Relaxed structures: Fm-3m LaN(100) on R-3c Al2O3(11-23)

3 cells of LaN(100) on 1 of Al2O3(11-23), with [001] along [01-1-1]; the film is strained by +1.0% and −4.4% in the plane and +1.4% along its normal. The learned potential PET-MAD placed the film on the substrate, for up to three pairs of terminations. DFT then relaxed up to 6 Å on each side of the interface, with the rest of the substrate held and the rest of the film rigid, and the same atoms of each slab alone.

The strained slab of Fm-3m LaN(100) alone (27 La and 27 N atoms), relaxed in r2SCAN+rVV10:
54
Lattice="5.1145 0 0 2.2049 7.9246 0 0 0 34.56" pbc="T T F"
La 4.071 0.013 6.6
La 1.396 2.654 6.6
La 3.836 5.296 6.6
N 1.513 0.204 6.772
N 3.953 2.846 6.772
N 6.393 5.488 6.772
N 4.069 0.065 9.09
N 1.394 2.706 9.089
N 3.834 5.348 9.09
La 1.509 0.049 9.195
La 3.949 2.69 9.195
La 6.389 5.332 9.195
N 1.511 0.067 11.917
La 4.068 0.067 11.917
La 1.394 2.709 11.917
N 3.951 2.709 11.917
La 3.833 5.35 11.917
N 6.391 5.35 11.917
La 1.511 0.067 14.6
N 4.068 0.067 14.6
N 1.394 2.709 14.6
La 3.951 2.709 14.6
N 3.833 5.35 14.6
La 6.391 5.35 14.6
N 1.511 0.067 17.282
La 4.068 0.067 17.282
La 1.394 2.709 17.282
N 3.951 2.709 17.282
La 3.833 5.35 17.282
N 6.391 5.35 17.282
La 1.511 0.067 19.965
N 4.068 0.067 19.965
N 1.394 2.709 19.965
La 3.951 2.709 19.965
N 3.833 5.35 19.965
La 6.391 5.35 19.965
N 1.511 0.067 22.647
La 4.068 0.067 22.647
La 1.394 2.709 22.647
N 3.951 2.709 22.647
La 3.833 5.35 22.647
N 6.391 5.35 22.647
La 1.511 0.068 25.263
La 3.951 2.709 25.263
La 6.391 5.351 25.263
N 4.07 0.071 25.35
N 1.395 2.712 25.35
N 3.835 5.354 25.35
N 1.515 0.064 27.725
N 3.955 2.706 27.725
N 6.395 5.347 27.725
La 4.07 0.068 27.831
La 1.395 2.709 27.831
La 3.835 5.351 27.831
